Relaxed structures from a DFT study of an adlayer of N(CH3)2 on Al/Ni-terminated NiAl(110)

They can include metastable forms and reference structures, such as a clean host or a free molecule. Learned potentials proposed many of the starting structures, and made any amorphous part.

A slab (Al32C2H6NNi32), relaxed in rev-vdW-DF2 with the first 32 atoms held:
73
Lattice="9.9787 0 0 -3.3262 9.408 0 0 0 25" pbc="T T F"
Ni 0 0 6
Al 2.495 0 6
Ni 4.989 0 6
Al 7.484 0 6
Al -0.832 2.352 6
Ni 1.663 2.352 6
Al 4.158 2.352 6
Ni 6.652 2.352 6
Ni -1.663 4.704 6
Al 0.832 4.704 6
Ni 3.326 4.704 6
Al 5.821 4.704 6
Al -2.495 7.056 6
Ni 0 7.056 6
Al 2.495 7.056 6
Ni 4.989 7.056 6
Al 0.832 1.176 8.037
Ni 3.326 1.176 8.037
Al 5.821 1.176 8.037
Ni 8.316 1.176 8.037
Ni 0 3.528 8.037
Al 2.495 3.528 8.037
Ni 4.989 3.528 8.037
Al 7.484 3.528 8.037
Al -0.832 5.88 8.037
Ni 1.663 5.88 8.037
Al 4.158 5.88 8.037
Ni 6.653 5.88 8.037
Ni -1.663 8.232 8.037
Al 0.832 8.232 8.037
Ni 3.326 8.232 8.037
Al 5.821 8.232 8.037
Ni 0.011 -0.001 10.03
Ni -1.656 4.693 10.023
Al 0.834 4.681 10.045
Ni 3.336 4.698 10.019
Al 5.839 4.73 10.015
Ni -0.019 7.024 9.998
Al 2.492 7.046 10.034
Ni 4.989 7.069 10.021
Al 7.481 7.054 10.045
Al 2.515 0.003 10.097
Ni 5.022 0.027 10.095
Al 7.5 0.012 10.052
Al -0.826 2.346 10.053
Ni 1.683 2.319 10.058
Al 4.159 2.332 10.109
Ni 6.634 2.352 10.078
Ni 5.041 3.669 11.916
Ni 3.324 8.234 11.933
Ni 8.335 1.183 11.991
Ni 0.001 3.507 11.983
Ni 1.655 5.852 11.961
Ni 6.655 5.891 11.975
Ni -1.69 8.178 11.979
Al 0.803 8.153 12.026
Ni 3.332 1.175 12.147
Al 2.483 3.542 12.097
Al 4.144 5.922 12.146
Al 0.844 1.151 12.173
Al 7.504 3.538 12.159
Al -0.834 5.855 12.17
Al 5.81 8.236 12.17
Al 5.873 1.162 12.319
N 4.631 1.197 13.823
H 4.728 3.321 14.043
H 1.411 8.506 14.259
C 4.553 2.414 14.652
C 4.519 0.061 14.754
H 3.56 2.51 15.127
H 3.508 0.004 15.191
H 5.322 2.391 15.447
H 5.258 0.159 15.571

A slab (Al32C2H6NNi32), relaxed in rev-vdW-DF2 with the first 32 atoms held:
73
Lattice="9.9787 0 0 -3.3262 9.408 0 0 0 25" pbc="T T F"
Ni 0 0 6
Al 2.495 0 6
Ni 4.989 0 6
Al 7.484 0 6
Al -0.832 2.352 6
Ni 1.663 2.352 6
Al 4.158 2.352 6
Ni 6.652 2.352 6
Ni -1.663 4.704 6
Al 0.832 4.704 6
Ni 3.326 4.704 6
Al 5.821 4.704 6
Al -2.495 7.056 6
Ni 0 7.056 6
Al 2.495 7.056 6
Ni 4.989 7.056 6
Al 0.832 1.176 8.037
Ni 3.326 1.176 8.037
Al 5.821 1.176 8.037
Ni 8.316 1.176 8.037
Ni 0 3.528 8.037
Al 2.495 3.528 8.037
Ni 4.989 3.528 8.037
Al 7.484 3.528 8.037
Al -0.832 5.88 8.037
Ni 1.663 5.88 8.037
Al 4.158 5.88 8.037
Ni 6.653 5.88 8.037
Ni -1.663 8.232 8.037
Al 0.832 8.232 8.037
Ni 3.326 8.232 8.037
Al 5.821 8.232 8.037
Ni 4.959 0.022 10.01
Al 7.484 -0.001 10.037
Ni 1.663 2.352 10.045
Ni 6.653 2.352 10.011
Ni -1.632 4.682 10.01
Ni 3.338 4.72 10.045
Al 5.821 4.704 10.037
Al -2.495 7.056 10.037
Ni 0 7.056 10.01
Al 2.495 7.056 10.037
Ni 6.641 9.392 10.045
Al 2.48 0.001 10.058
Al -0.825 2.338 10.058
Al 4.151 2.366 10.059
Al 0.847 4.702 10.059
Ni 4.99 7.056 10.16
Ni 6.755 5.808 11.896
Ni 3.224 8.303 11.896
Ni 8.306 1.131 11.974
Ni 3.305 1.191 11.979
Ni 0.022 3.512 11.979
Ni 5 3.572 11.974
Ni 1.702 5.904 11.974
Ni -1.701 8.207 11.974
Al 5.797 1.219 12.133
Al 7.509 3.484 12.133
Al -0.782 5.871 12.133
Al 0.783 8.24 12.133
Al 0.814 1.151 12.174
Al 2.513 3.553 12.174
Al 4.199 5.938 12.38
Al 5.781 8.175 12.378
N 4.992 7.057 13.919
H 6.717 5.833 14.191
H 3.266 8.279 14.196
C 5.966 6.369 14.795
C 4.021 7.747 14.798
H 5.457 5.633 15.441
H 3.496 7.02 15.443
H 6.497 7.097 15.434
H 4.533 8.486 15.438

A slab (Al32C2H6NNi32), relaxed in rev-vdW-DF2 with the first 32 atoms held:
73
Lattice="9.9787 0 0 -3.3262 9.408 0 0 0 25" pbc="T T F"
Ni 0 0 6
Al 2.495 0 6
Ni 4.989 0 6
Al 7.484 0 6
Al -0.832 2.352 6
Ni 1.663 2.352 6
Al 4.158 2.352 6
Ni 6.652 2.352 6
Ni -1.663 4.704 6
Al 0.832 4.704 6
Ni 3.326 4.704 6
Al 5.821 4.704 6
Al -2.495 7.056 6
Ni 0 7.056 6
Al 2.495 7.056 6
Ni 4.989 7.056 6
Al 0.832 1.176 8.037
Ni 3.326 1.176 8.037
Al 5.821 1.176 8.037
Ni 8.316 1.176 8.037
Ni 0 3.528 8.037
Al 2.495 3.528 8.037
Ni 4.989 3.528 8.037
Al 7.484 3.528 8.037
Al -0.832 5.88 8.037
Ni 1.663 5.88 8.037
Al 4.158 5.88 8.037
Ni 6.653 5.88 8.037
Ni -1.663 8.232 8.037
Al 0.832 8.232 8.037
Ni 3.326 8.232 8.037
Al 5.821 8.232 8.037
Al 2.489 0.004 10.048
Al -0.824 2.36 10.038
Ni 1.667 2.359 10.02
Ni 6.65 2.351 10.019
Ni -1.662 4.705 10.019
Ni 3.322 4.698 10.02
Al 5.813 4.697 10.038
Ni 0.012 7.058 10.02
Al 2.499 7.052 10.048
Ni 1.651 9.407 10.02
Al 4.158 2.348 10.053
Al 0.831 4.708 10.052
Al -2.49 7.063 10.069
Ni 5.007 7.073 10.087
Al 4.152 9.401 10.069
Ni 6.634 9.391 10.087
Ni 8.323 1.216 11.94
Ni 6.643 5.839 11.94
Ni 3.328 1.176 11.977
Ni 0 3.539 11.974
Ni 4.988 3.518 11.974
Ni 1.66 5.881 11.977
Ni 3.301 8.207 11.971
Ni -1.639 8.258 11.971
Al 0.84 1.199 12.141
Al 5.825 1.168 12.144
Al 7.484 3.528 12.148
Al -0.837 5.889 12.144
Al 4.148 5.859 12.141
Al 2.494 3.529 12.159
Al 0.831 8.232 12.165
Al 5.819 8.232 12.442
N 5.833 8.235 14.295
H 8.418 0.793 14.477
H 6.575 6.269 14.473
C 6.268 7.118 15.108
C 5.406 9.354 15.111
H 7.132 7.394 15.746
H 9.549 0.297 15.774
H 5.459 6.769 15.78
H 4.549 9.078 15.757

A slab (Al32C2H6NNi32), relaxed in rev-vdW-DF2 with the first 32 atoms held:
73
Lattice="9.9787 0 0 -3.3262 9.408 0 0 0 25" pbc="T T F"
Ni 0 0 6
Al 2.495 0 6
Ni 4.989 0 6
Al 7.484 0 6
Al -0.832 2.352 6
Ni 1.663 2.352 6
Al 4.158 2.352 6
Ni 6.652 2.352 6
Ni -1.663 4.704 6
Al 0.832 4.704 6
Ni 3.326 4.704 6
Al 5.821 4.704 6
Al -2.495 7.056 6
Ni 0 7.056 6
Al 2.495 7.056 6
Ni 4.989 7.056 6
Al 0.832 1.176 8.037
Ni 3.326 1.176 8.037
Al 5.821 1.176 8.037
Ni 8.316 1.176 8.037
Ni 0 3.528 8.037
Al 2.495 3.528 8.037
Ni 4.989 3.528 8.037
Al 7.484 3.528 8.037
Al -0.832 5.88 8.037
Ni 1.663 5.88 8.037
Al 4.158 5.88 8.037
Ni 6.653 5.88 8.037
Ni -1.663 8.232 8.037
Al 0.832 8.232 8.037
Ni 3.326 8.232 8.037
Al 5.821 8.232 8.037
Ni 0.002 0.002 10.019
Al 4.163 2.348 10.048
Ni 1.675 2.353 10.02
Al 0.826 4.708 10.048
Ni 3.314 4.703 10.02
Al -2.487 7.064 10.037
Ni 0.004 7.062 10.02
Ni 4.987 7.055 10.019
Ni 1.659 9.402 10.02
Al 4.15 9.401 10.038
Al 2.494 0.004 10.053
Al -0.827 2.359 10.069
Ni 6.67 2.369 10.087
Al 5.816 4.697 10.069
Ni 8.298 4.688 10.087
Al 2.495 7.052 10.052
Ni 8.308 1.137 11.94
Ni 6.661 5.921 11.939
Ni 3.324 1.176 11.977
Ni 4.964 3.502 11.97
Ni 0.024 3.553 11.97
Ni 1.665 5.88 11.977
Ni -1.663 8.242 11.974
Ni 3.325 8.222 11.974
Al 0.827 1.185 12.145
Al 5.812 1.154 12.141
Al -0.823 5.902 12.142
Al 4.162 5.872 12.143
Al 5.82 8.233 12.148
Al 2.494 3.528 12.165
Al 0.831 8.232 12.16
Al 7.484 3.529 12.443
N 7.465 3.525 14.295
H 8.216 1.563 14.482
H 6.711 5.487 14.476
C 7.896 2.409 15.113
C 7.023 4.64 15.11
H 6.16 4.357 15.746
H 7.079 2.055 15.774
H 8.749 2.691 15.762
H 7.83 4.992 15.783

A slab (Al32C4H12N2Ni32), relaxed in rev-vdW-DF2 with the first 32 atoms held:
82
Lattice="9.9787 0 0 -3.3262 9.408 0 0 0 25" pbc="T T F"
Ni 0 0 6
Al 2.495 0 6
Ni 4.989 0 6
Al 7.484 0 6
Al -0.832 2.352 6
Ni 1.663 2.352 6
Al 4.158 2.352 6
Ni 6.652 2.352 6
Ni -1.663 4.704 6
Al 0.832 4.704 6
Ni 3.326 4.704 6
Al 5.821 4.704 6
Al -2.495 7.056 6
Ni 0 7.056 6
Al 2.495 7.056 6
Ni 4.989 7.056 6
Al 0.832 1.176 8.037
Ni 3.326 1.176 8.037
Al 5.821 1.176 8.037
Ni 8.316 1.176 8.037
Ni 0 3.528 8.037
Al 2.495 3.528 8.037
Ni 4.989 3.528 8.037
Al 7.484 3.528 8.037
Al -0.832 5.88 8.037
Ni 1.663 5.88 8.037
Al 4.158 5.88 8.037
Ni 6.653 5.88 8.037
Ni -1.663 8.232 8.037
Al 0.832 8.232 8.037
Ni 3.326 8.232 8.037
Al 5.821 8.232 8.037
Al 2.505 0.029 10.012
Al 4.14 2.336 10.037
Ni 1.64 2.353 10.026
Al 0.817 4.701 10.034
Ni 3.302 4.665 9.989
Ni -1.67 4.753 10.018
Al 2.473 7.028 9.998
Ni -0.013 7.077 10.014
Ni 5.019 0.001 10.071
Al 7.49 0.035 10.109
Ni 9.958 0.008 10.124
Ni 6.618 2.333 10.091
Al 9.123 2.348 10.092
Al 5.824 4.736 10.061
Ni 5.002 7.102 10.082
Al 7.466 7.076 10.09
Ni 4.956 3.498 11.919
Ni 3.283 8.102 11.888
Ni -1.563 8.339 11.917
Ni 3.313 1.177 11.982
Ni 0.012 3.574 11.98
Al 7.494 3.611 12.021
Al 4.103 5.799 12.003
Ni 1.646 5.859 11.957
Al -0.8 5.897 12.105
Ni 6.678 5.91 12.109
Al 0.852 8.224 12.15
Al 0.819 1.22 12.174
Ni 8.303 1.198 12.158
Al 2.487 3.516 12.179
Al 5.765 1.194 12.312
Al 5.798 8.235 12.281
N 6.983 1.195 13.833
N 6.247 7.088 13.816
H -1.823 8.034 14.038
H 3.546 8.491 14.058
H 6.871 3.295 14.24
H 4.312 6.28 14.275
C -2.571 7.479 14.636
C 5.3 6.449 14.74
C 3.725 9.397 14.668
C 7.081 2.339 14.753
H 5.68 5.47 15.082
H -2.069 6.595 15.072
H 4.715 9.303 15.15
H 8.088 2.402 15.202
H 6.278 0.016 15.461
H 7.089 8.142 15.466
H 6.331 2.25 15.563
H 5.129 7.084 15.63

A slab (Al32C4H12N2Ni32), relaxed in rev-vdW-DF2 with the first 32 atoms held:
82
Lattice="9.9787 0 0 -3.3262 9.408 0 0 0 25" pbc="T T F"
Ni 0 0 6
Al 2.495 0 6
Ni 4.989 0 6
Al 7.484 0 6
Al -0.832 2.352 6
Ni 1.663 2.352 6
Al 4.158 2.352 6
Ni 6.652 2.352 6
Ni -1.663 4.704 6
Al 0.832 4.704 6
Ni 3.326 4.704 6
Al 5.821 4.704 6
Al -2.495 7.056 6
Ni 0 7.056 6
Al 2.495 7.056 6
Ni 4.989 7.056 6
Al 0.832 1.176 8.037
Ni 3.326 1.176 8.037
Al 5.821 1.176 8.037
Ni 8.316 1.176 8.037
Ni 0 3.528 8.037
Al 2.495 3.528 8.037
Ni 4.989 3.528 8.037
Al 7.484 3.528 8.037
Al -0.832 5.88 8.037
Ni 1.663 5.88 8.037
Al 4.158 5.88 8.037
Ni 6.653 5.88 8.037
Ni -1.663 8.232 8.037
Al 0.832 8.232 8.037
Ni 3.326 8.232 8.037
Al 5.821 8.232 8.037
Ni 1.652 2.329 10.032
Al -0.828 2.359 10.017
Ni -1.644 4.731 9.984
Al 0.854 4.697 10.048
Ni 0.039 7.034 10.004
Ni 5 7.068 10.04
Al 7.48 7.059 10.021
Al -0.851 9.382 9.991
Al 4.149 9.396 10.032
Ni 4.983 0.027 10.063
Ni 6.596 2.345 10.063
Al 4.151 2.362 10.105
Ni 3.358 4.702 10.084
Al 5.81 4.704 10.095
Al 2.513 7.058 10.056
Ni 6.634 9.407 10.158
Ni 3.167 1.062 11.906
Ni 8.214 1.248 11.862
Ni -1.583 8.16 11.884
Ni -0.002 3.498 11.96
Al 7.516 3.611 12.007
Ni 1.695 5.88 11.981
Ni 6.699 5.963 11.968
Ni 3.357 8.259 11.987
Al 2.439 3.516 12.11
Ni 4.928 3.55 12.134
Al -0.793 5.853 12.144
Al 0.869 8.211 12.132
Al 4.195 5.922 12.184
Al 5.8 1.176 12.313
Al 0.738 1.122 12.367
Al 5.853 8.287 12.388
N 5.321 2.349 13.822
N 9.969 0 13.931
H 3.413 1.405 14.017
H 8.204 1.147 14.153
H -1.575 8.246 14.226
H 7.245 3.179 14.293
C 4.16 1.942 14.634
C 8.975 0.679 14.785
C 6.278 2.94 14.768
C -2.357 8.748 14.819
H 3.66 2.818 15.089
H 5.881 3.88 15.191
H 4.477 1.256 15.445
H 9.449 1.468 15.397
H 1.456 0.082 15.48
H 7.128 7.987 15.45
H 5.148 9.365 15.457
H 6.489 2.241 15.6

A slab (Al32C4H12N2Ni32), relaxed in rev-vdW-DF2 with the first 32 atoms held:
82
Lattice="9.9787 0 0 -3.3262 9.408 0 0 0 25" pbc="T T F"
Ni 0 0 6
Al 2.495 0 6
Ni 4.989 0 6
Al 7.484 0 6
Al -0.832 2.352 6
Ni 1.663 2.352 6
Al 4.158 2.352 6
Ni 6.652 2.352 6
Ni -1.663 4.704 6
Al 0.832 4.704 6
Ni 3.326 4.704 6
Al 5.821 4.704 6
Al -2.495 7.056 6
Ni 0 7.056 6
Al 2.495 7.056 6
Ni 4.989 7.056 6
Al 0.832 1.176 8.037
Ni 3.326 1.176 8.037
Al 5.821 1.176 8.037
Ni 8.316 1.176 8.037
Ni 0 3.528 8.037
Al 2.495 3.528 8.037
Ni 4.989 3.528 8.037
Al 7.484 3.528 8.037
Al -0.832 5.88 8.037
Ni 1.663 5.88 8.037
Al 4.158 5.88 8.037
Ni 6.653 5.88 8.037
Ni -1.663 8.232 8.037
Al 0.832 8.232 8.037
Ni 3.326 8.232 8.037
Al 5.821 8.232 8.037
Ni 0.015 0.036 9.99
Al 2.516 0.03 10.029
Ni 5.023 0.002 10.049
Ni 1.654 2.384 10.049
Al 4.158 2.352 10.046
Al 5.797 4.67 10.048
Al -2.483 7.071 10.011
Ni 0.03 7.082 9.99
Ni 6.675 2.34 10.081
Al -0.83 2.374 10.093
Al 0.788 4.677 10.055
Ni 3.308 4.721 10.081
Ni 8.268 4.668 10.083
Ni 4.972 6.999 10.082
Al 2.516 7.065 10.094
Al 4.147 9.358 10.055
Ni 8.305 1.083 11.915
Ni 1.579 5.838 11.916
Ni 6.651 5.877 11.894
Ni -1.628 8.281 11.937
Ni 3.345 1.202 11.985
Ni 4.966 3.494 12.003
Al -0.848 5.959 12.008
Al 5.902 8.242 12.008
Al 0.866 1.171 12.104
Ni -0.024 3.52 12.148
Ni 3.328 8.207 12.148
Al 0.817 8.263 12.104
Al 5.826 1.158 12.172
Al 2.476 3.527 12.172
Al 7.417 3.555 12.33
Al 4.206 5.825 12.33
N 8.66 3.506 13.836
N 3.747 6.983 13.836
H 8.55 1.381 14.04
H 1.779 6.174 14.04
H -1.382 5.603 14.277
H 5.748 7.616 14.277
C 8.727 2.284 14.656
C 2.573 6.639 14.657
C -1.193 4.634 14.771
C 4.771 7.474 14.771
H -0.26 2.177 15.134
H 2.145 7.538 15.138
H -0.184 4.664 15.222
H 4.467 8.436 15.223
H 7.954 2.306 15.449
H 2.85 5.915 15.448
H 8.039 4.547 15.584
H 4.936 6.74 15.584

A slab (Al32C4H12N2Ni32), relaxed in rev-vdW-DF2 with the first 32 atoms held:
82
Lattice="9.9787 0 0 -3.3262 9.408 0 0 0 25" pbc="T T F"
Ni 0 0 6
Al 2.495 0 6
Ni 4.989 0 6
Al 7.484 0 6
Al -0.832 2.352 6
Ni 1.663 2.352 6
Al 4.158 2.352 6
Ni 6.652 2.352 6
Ni -1.663 4.704 6
Al 0.832 4.704 6
Ni 3.326 4.704 6
Al 5.821 4.704 6
Al -2.495 7.056 6
Ni 0 7.056 6
Al 2.495 7.056 6
Ni 4.989 7.056 6
Al 0.832 1.176 8.037
Ni 3.326 1.176 8.037
Al 5.821 1.176 8.037
Ni 8.316 1.176 8.037
Ni 0 3.528 8.037
Al 2.495 3.528 8.037
Ni 4.989 3.528 8.037
Al 7.484 3.528 8.037
Al -0.832 5.88 8.037
Ni 1.663 5.88 8.037
Al 4.158 5.88 8.037
Ni 6.653 5.88 8.037
Ni -1.663 8.232 8.037
Al 0.832 8.232 8.037
Ni 3.326 8.232 8.037
Al 5.821 8.232 8.037
Al 2.488 0.021 10.005
Al 4.149 2.34 10.021
Ni 1.642 2.363 10.013
Al 0.825 4.725 10.005
Ni 3.314 4.676 9.992
Al 2.486 7.044 10.022
Ni -0.021 7.067 10.013
Ni 1.651 9.38 9.992
Al 7.487 0.043 10.094
Ni 6.663 2.406 10.101
Al 9.122 2.353 10.095
Al 5.824 4.747 10.094
Ni 8.282 4.697 10.116
Ni 5 7.11 10.101
Al 7.459 7.057 10.095
Ni 6.618 9.401 10.116
Ni 4.948 3.484 11.932
Ni 0.092 3.61 11.916
Ni 3.285 8.188 11.932
Ni -1.571 8.314 11.916
Al 5.763 1.119 12.03
Ni 3.312 1.163 11.956
Al 4.1 5.823 12.03
Ni 1.649 5.867 11.956
Al 0.852 1.194 12.105
Al -0.811 5.898 12.105
Ni 8.31 1.24 12.155
Al 2.514 3.516 12.158
Ni 6.648 5.944 12.155
Al 0.851 8.22 12.158
Al 7.413 3.6 12.333
Al 5.75 8.304 12.334
N 7.879 2.456 13.848
N 6.218 7.159 13.847
H -0.141 3.287 14.058
H -1.802 7.989 14.057
H 5.877 1.83 14.288
H 4.216 6.532 14.289
C -0.929 2.808 14.669
C -2.59 7.511 14.668
C 6.856 1.959 14.781
C 5.196 6.659 14.781
H -0.49 1.91 15.144
H -2.151 6.615 15.145
H 7.155 0.99 15.219
H 5.495 5.688 15.216
H -1.214 3.521 15.467
H -2.876 8.226 15.465
H 6.698 2.684 15.603
H 5.039 7.381 15.605

A slab (Al32C6H18N3Ni32), relaxed in rev-vdW-DF2 with the first 32 atoms held:
91
Lattice="9.9787 0 0 -3.3262 9.408 0 0 0 25" pbc="T T F"
Ni 0 0 6
Al 2.495 0 6
Ni 4.989 0 6
Al 7.484 0 6
Al -0.832 2.352 6
Ni 1.663 2.352 6
Al 4.158 2.352 6
Ni 6.652 2.352 6
Ni -1.663 4.704 6
Al 0.832 4.704 6
Ni 3.326 4.704 6
Al 5.821 4.704 6
Al -2.495 7.056 6
Ni 0 7.056 6
Al 2.495 7.056 6
Ni 4.989 7.056 6
Al 0.832 1.176 8.037
Ni 3.326 1.176 8.037
Al 5.821 1.176 8.037
Ni 8.316 1.176 8.037
Ni 0 3.528 8.037
Al 2.495 3.528 8.037
Ni 4.989 3.528 8.037
Al 7.484 3.528 8.037
Al -0.832 5.88 8.037
Ni 1.663 5.88 8.037
Al 4.158 5.88 8.037
Ni 6.653 5.88 8.037
Ni -1.663 8.232 8.037
Al 0.832 8.232 8.037
Ni 3.326 8.232 8.037
Al 5.821 8.232 8.037
Ni 3.311 4.648 10.028
Ni -1.655 4.747 10.005
Al 0.823 4.724 10.024
Al 5.84 4.754 10.026
Al 2.466 7.034 9.994
Ni -0.013 7.089 10.02
Ni 4.988 0.014 10.113
Al 7.464 0.024 10.085
Al 2.506 0.052 10.05
Al 4.126 2.329 10.091
Ni 6.612 2.333 10.083
Al 9.111 2.338 10.057
Ni 1.657 2.393 10.084
Ni 4.988 7.096 10.077
Al 7.466 7.061 10.077
Ni 6.603 9.373 10.068
Ni -0.002 3.563 11.916
Ni 5.056 3.584 11.878
Ni 3.268 8.111 11.889
Ni -1.604 8.299 11.91
Al 0.75 1.162 12.024
Al 7.519 3.616 12.004
Al 4.094 5.821 12.012
Ni 1.639 5.888 11.966
Ni 8.287 1.159 12.12
Al -0.798 5.885 12.114
Ni 6.671 5.915 12.111
Ni 3.305 1.193 12.156
Al 0.824 8.233 12.17
Al 5.806 1.198 12.273
Al 2.427 3.57 12.313
Al 5.775 8.22 12.276
N 7.022 1.191 13.824
N 2.864 2.436 13.84
N 6.245 7.107 13.83
H 4.803 3.283 14.03
H -1.847 8.094 14.023
H 3.461 8.492 14.049
H 0.876 1.765 14.279
H 7.131 3.288 14.27
H 4.335 6.254 14.307
C -2.574 7.523 14.634
C 7.308 2.304 14.74
C 4.023 2.811 14.659
C 3.709 9.386 14.653
C 1.845 1.948 14.778
C 5.322 6.45 14.763
H 8.36 2.279 15.076
H 5.733 5.484 15.109
H -2.042 6.651 15.059
H 4.703 9.232 15.112
H 4.463 1.926 15.154
H 2.169 1.007 15.26
H 3.729 3.539 15.443
H 6.285 0.051 15.467
H 7.082 8.176 15.471
H 6.657 2.253 15.634
H 1.652 2.701 15.567
H 5.144 7.084 15.654

A slab (Al32C6H18N3Ni32), relaxed in rev-vdW-DF2 with the first 32 atoms held:
91
Lattice="9.9787 0 0 -3.3262 9.408 0 0 0 25" pbc="T T F"
Ni 0 0 6
Al 2.495 0 6
Ni 4.989 0 6
Al 7.484 0 6
Al -0.832 2.352 6
Ni 1.663 2.352 6
Al 4.158 2.352 6
Ni 6.652 2.352 6
Ni -1.663 4.704 6
Al 0.832 4.704 6
Ni 3.326 4.704 6
Al 5.821 4.704 6
Al -2.495 7.056 6
Ni 0 7.056 6
Al 2.495 7.056 6
Ni 4.989 7.056 6
Al 0.832 1.176 8.037
Ni 3.326 1.176 8.037
Al 5.821 1.176 8.037
Ni 8.316 1.176 8.037
Ni 0 3.528 8.037
Al 2.495 3.528 8.037
Ni 4.989 3.528 8.037
Al 7.484 3.528 8.037
Al -0.832 5.88 8.037
Ni 1.663 5.88 8.037
Al 4.158 5.88 8.037
Ni 6.653 5.88 8.037
Ni -1.663 8.232 8.037
Al 0.832 8.232 8.037
Ni 3.326 8.232 8.037
Al 5.821 8.232 8.037
Al 4.162 2.342 10.012
Ni 6.677 2.35 9.996
Al -0.81 2.373 9.985
Al 0.824 4.685 10.009
Ni 3.291 4.658 9.993
Al 5.785 4.678 9.999
Ni 8.27 4.749 10.043
Ni 1.738 9.401 10.003
Ni -0.013 7.015 10.076
Al -2.476 7.089 10.11
Al 2.528 7.055 10.062
Ni 5.024 7.085 10.101
Al -0.83 9.38 10.081
Al 4.2 9.397 10.094
Ni 0.035 0.011 10.169
Ni 1.672 2.331 10.163
Ni 3.457 1.142 11.892
Ni 8.417 1.337 11.908
Ni -0.088 3.588 11.886
Ni 1.625 5.797 11.914
Ni 6.519 5.812 11.887
Ni 4.938 3.488 11.953
Al 4.071 5.775 12.026
Al 0.925 8.235 11.999
Al 5.874 1.212 12.084
Al 7.421 3.552 12.132
Ni 3.357 8.251 12.109
Ni -1.633 8.26 12.165
Al -0.833 5.87 12.265
Al 5.837 8.244 12.3
Al 0.906 1.23 12.387
Al 2.445 3.475 12.387
N -1.194 6.967 13.837
N 4.595 8.267 13.833
N 1.669 2.354 13.949
H 8.137 0.975 14.043
H 6.803 6.223 14.037
H 3.388 1.126 14.204
H -0.075 3.543 14.23
H 4.509 6.175 14.297
H 0.836 7.51 14.255
C 7.882 0.084 14.649
C 7.62 6.629 14.664
C 2.662 1.69 14.815
C 0.706 3.046 14.83
C 4.324 7.16 14.76
C -0.12 7.324 14.774
H 6.877 0.25 15.082
H 3.274 7.178 15.103
H 7.24 7.518 15.201
H 3.224 2.431 15.414
H 1.216 3.815 15.44
H 7.88 5.854 15.415
H -0.383 8.226 15.355
H 8.613 0.018 15.481
H 2.163 0.985 15.506
H 0.215 2.327 15.513
H 0.065 6.495 15.485
H 4.978 7.224 15.65

A slab (Al32C6H18N3Ni32), relaxed in rev-vdW-DF2 with the first 32 atoms held:
91
Lattice="9.9787 0 0 -3.3262 9.408 0 0 0 25" pbc="T T F"
Ni 0 0 6
Al 2.495 0 6
Ni 4.989 0 6
Al 7.484 0 6
Al -0.832 2.352 6
Ni 1.663 2.352 6
Al 4.158 2.352 6
Ni 6.652 2.352 6
Ni -1.663 4.704 6
Al 0.832 4.704 6
Ni 3.326 4.704 6
Al 5.821 4.704 6
Al -2.495 7.056 6
Ni 0 7.056 6
Al 2.495 7.056 6
Ni 4.989 7.056 6
Al 0.832 1.176 8.037
Ni 3.326 1.176 8.037
Al 5.821 1.176 8.037
Ni 8.316 1.176 8.037
Ni 0 3.528 8.037
Al 2.495 3.528 8.037
Ni 4.989 3.528 8.037
Al 7.484 3.528 8.037
Al -0.832 5.88 8.037
Ni 1.663 5.88 8.037
Al 4.158 5.88 8.037
Ni 6.653 5.88 8.037
Ni -1.663 8.232 8.037
Al 0.832 8.232 8.037
Ni 3.326 8.232 8.037
Al 5.821 8.232 8.037
Ni 0.018 0.029 9.971
Ni 6.693 2.37 10.036
Al 5.801 4.678 10.036
Al 7.472 7.045 9.973
Ni 0.024 7.099 10.03
Al 4.144 9.363 10.035
Al 2.532 0.038 10.066
Al 4.16 2.334 10.088
Al -0.809 2.384 10.077
Ni 1.691 2.381 10.075
Al 0.799 4.677 10.057
Ni 3.313 4.712 10.081
Ni 8.285 4.67 10.074
Ni 4.953 6.997 10.08
Al 2.506 7.051 10.089
Ni 1.671 9.367 10.131
Ni 8.324 1.109 11.887
Ni 1.58 5.836 11.931
Ni 6.654 5.879 11.896
Ni -1.729 8.193 11.855
Al 0.835 1.171 12.049
Al 5.889 1.221 12.041
Ni 5.011 3.547 11.997
Al -0.847 5.94 12.011
Al 5.859 8.248 11.988
Ni 3.318 1.186 12.137
Ni 3.321 8.207 12.102
Ni -0.009 3.522 12.156
Al 2.505 3.529 12.182
Al 4.213 5.843 12.325
Al 0.823 8.252 12.295
Al 7.441 3.569 12.355
N 3.732 6.978 13.84
N 8.685 3.508 13.865
N 0.394 9.361 13.862
H 1.791 6.102 14.036
H 8.559 1.388 14.062
H -1.552 8.52 14.073
H 5.712 0.592 14.308
H -1.349 5.603 14.301
H 5.707 7.68 14.278
C 8.742 2.286 14.683
C 2.596 6.533 14.664
C -0.779 9.023 14.683
C 4.711 0.538 14.775
C -1.163 4.635 14.798
C 4.744 7.482 14.779
H 2.094 0.522 15.128
H 4.419 1.557 15.085
H -0.246 2.171 15.162
H -0.154 4.664 15.249
H 2.164 7.367 15.245
H 4.409 8.417 15.265
H 2.917 5.746 15.377
H 7.971 2.316 15.48
H -0.492 8.34 15.508
H 8.069 4.554 15.613
H 4.95 6.732 15.569
H 1.494 9.325 15.686
